Relaxed structures: R-3c RhF3(0001) on Pnma SnSe(100)

2 cells of RhF3(0001) on 2 of SnSe(100), with [11-20] along [001]; the film is strained by −1.8% and −4.7% in the plane and +4.2% along its normal. The learned potential PET-MAD placed the film on the substrate, for up to three pairs of terminations. DFT then relaxed up to 6 Å on each side of the interface, with the rest of the substrate held and the rest of the film rigid, and the same atoms of each slab alone.

The interface (60 F, 20 Rh, 16 Se and 16 Sn atoms), relaxed in r2SCAN+rVV10:
112
Lattice="0 4.6081 0 -8.2244 0 0 0 0 57.6" pbc="T T F"
Sn -5.156 4.126 6.542
Sn -1.044 4.126 6.542
Se -7.212 2.27 6.847
Se -3.1 2.27 6.847
Se -5.158 4.575 9.244
Se -1.046 4.575 9.244
Sn -7.215 1.81 9.547
Sn -3.103 1.81 9.547
Sn -5.14 2.869 12.306
Sn -1.028 2.869 12.306
Se -7.196 0.089 12.641
Se -3.084 0.089 12.641
Se -5.14 2.393 15.031
Se -1.028 2.393 15.031
Sn -7.196 0.565 15.366
Sn -3.084 0.565 15.366
Sn -5.14 4.043 18.049
Sn -1.028 4.043 18.049
Se -7.196 2.216 18.384
Se -3.084 2.216 18.384
Se -5.14 4.519 20.774
Se -1.028 4.519 20.774
Sn -7.196 1.739 21.109
Sn -3.084 1.739 21.109
Sn -5.223 2.914 23.816
Sn -0.879 2.915 23.813
Se -3.052 0.046 23.946
Se -7.165 0.09 24.337
Sn -3.037 0.573 26.494
Se -4.877 2.401 26.625
Se -1.213 2.399 26.631
Rh -3.049 3.229 28.043
Sn -7.176 0.589 28.132
F -3.112 1.486 29.347
F -4.509 3.824 29.36
F -1.635 3.843 29.414
F -0.316 1.417 29.48
F -5.849 1.485 29.463
F -7.158 3.674 29.536
Rh -4.435 0.733 30.612
Rh -0.373 2.983 30.685
F -4.422 2.292 31.817
F -1.817 2.275 31.805
F -3.074 4.503 31.761
F -5.84 4.596 31.799
F -0.33 4.571 31.838
F -7.248 2.17 31.867
Rh -1.754 0.703 32.986
Rh -5.848 3.013 32.98
F -3.173 1.435 34.143
F -7.267 3.738 34.144
F -4.482 3.833 34.14
F -5.832 1.441 34.166
F -0.406 1.518 34.175
F -1.716 3.737 34.164
Rh -7.248 0.707 35.325
Rh -3.136 3.011 35.325
F -1.756 2.203 36.494
F -7.219 2.282 36.502
F -4.538 2.285 36.501
F -5.869 4.507 36.494
F -3.107 4.586 36.502
F -0.426 4.589 36.501
Rh -4.506 0.706 37.677
Rh -0.393 3.01 37.677
F -0.365 1.426 38.847
F -4.478 3.73 38.847
F -5.901 1.432 38.855
F -3.138 1.514 38.853
F -1.789 3.736 38.855
F -7.25 3.818 38.853
Rh -1.765 0.707 40.029
Rh -5.878 3.011 40.029
F -4.498 2.203 41.197
F -7.28 2.285 41.205
F -1.736 2.282 41.206
F -0.386 4.507 41.197
F -5.848 4.586 41.206
F -3.168 4.589 41.205
Rh -7.247 0.706 42.381
Rh -3.135 3.01 42.381
F -3.107 1.426 43.551
F -0.419 1.432 43.559
F -5.88 1.514 43.557
F -7.219 3.73 43.551
F -4.531 3.736 43.559
F -1.767 3.818 43.557
Rh -4.507 0.707 44.732
Rh -0.395 3.011 44.732
F -7.239 2.203 45.901
F -4.477 2.282 45.909
F -1.797 2.285 45.909
F -3.127 4.507 45.901
F -5.909 4.589 45.909
F -0.365 4.586 45.909
Rh -1.785 0.689 47.08
Rh -5.883 3.023 47.1
F -3.326 1.399 48.069
F -5.929 1.391 48.17
F -1.8 3.703 48.233
F -0.46 1.498 48.301
F -7.251 3.76 48.319
F -4.513 3.801 48.304
Rh -3.24 2.783 49.432
Rh -7.219 0.768 49.511
F -4.62 2.066 50.404
F -5.868 0.032 50.544
F -2.122 1.58 50.514
F -7.411 2.388 50.596
Rh -1.017 3.159 50.812
F -0.096 0.222 51.041
F -2.868 3.933 50.988

The strained slab of R-3c RhF3(0001) alone (60 F and 20 Rh atoms), relaxed in r2SCAN+rVV10:
80
Lattice="0 4.6081 0 -8.2244 0 0 0 0 35.84" pbc="T T F"
F -0.572 2.154 6.904
F -3.325 1.247 6.99
Rh -2.412 2.929 7.119
F -5.819 1.418 7.39
F -4.238 3.651 7.416
F -1.317 4.523 7.446
F -7.108 4.007 7.593
Rh -4.491 0.675 8.462
Rh -0.272 3.259 8.525
F -7.241 2.219 9.635
F -4.479 2.285 9.632
F -1.703 2.327 9.715
F -3.034 4.533 9.672
F -5.798 0.041 9.792
F -0.181 4.593 9.938
Rh -1.721 0.744 10.903
Rh -5.856 3.002 10.856
F -5.841 1.426 12.041
F -3.186 1.467 12
F -4.498 3.807 12.037
F -0.396 1.56 12.101
F -7.237 3.712 12.082
F -1.718 3.774 12.079
Rh -7.245 0.711 13.223
Rh -3.133 3.015 13.223
F -1.753 2.207 14.392
F -7.215 2.286 14.4
F -4.535 2.289 14.399
F -5.865 4.511 14.392
F -3.103 4.59 14.4
F -0.423 4.593 14.399
Rh -4.502 0.709 15.575
Rh -0.39 3.014 15.575
F -0.362 1.43 16.745
F -4.474 3.734 16.745
F -5.898 1.436 16.753
F -3.135 1.518 16.751
F -1.786 3.74 16.753
F -7.247 3.822 16.751
Rh -1.762 0.711 17.927
Rh -5.874 3.015 17.927
F -4.495 2.207 19.095
F -7.277 2.289 19.103
F -1.732 2.286 19.104
F -0.382 4.511 19.095
F -5.845 4.59 19.104
F -3.164 4.593 19.103
Rh -7.244 0.709 20.279
Rh -3.131 3.014 20.279
F -3.104 1.43 21.449
F -7.216 3.734 21.449
F -0.415 1.436 21.457
F -5.876 1.518 21.455
F -4.527 3.74 21.457
F -1.764 3.822 21.455
Rh -4.503 0.711 22.63
Rh -0.391 3.015 22.63
F -7.236 2.207 23.799
F -4.474 2.286 23.807
F -1.794 2.289 23.806
F -3.124 4.511 23.799
F -5.906 4.593 23.806
F -0.362 4.59 23.807
Rh -1.781 0.693 24.978
Rh -5.88 3.027 24.998
F -3.322 1.403 25.967
F -5.926 1.395 26.069
F -1.797 3.707 26.131
F -0.457 1.502 26.199
F -7.247 3.764 26.217
F -4.51 3.805 26.201
Rh -3.237 2.787 27.33
Rh -7.215 0.772 27.409
F -4.617 2.07 28.302
F -5.865 0.036 28.442
F -2.118 1.584 28.412
F -7.407 2.392 28.494
Rh -1.014 3.163 28.71
F -0.093 0.225 28.939
F -2.865 3.936 28.886
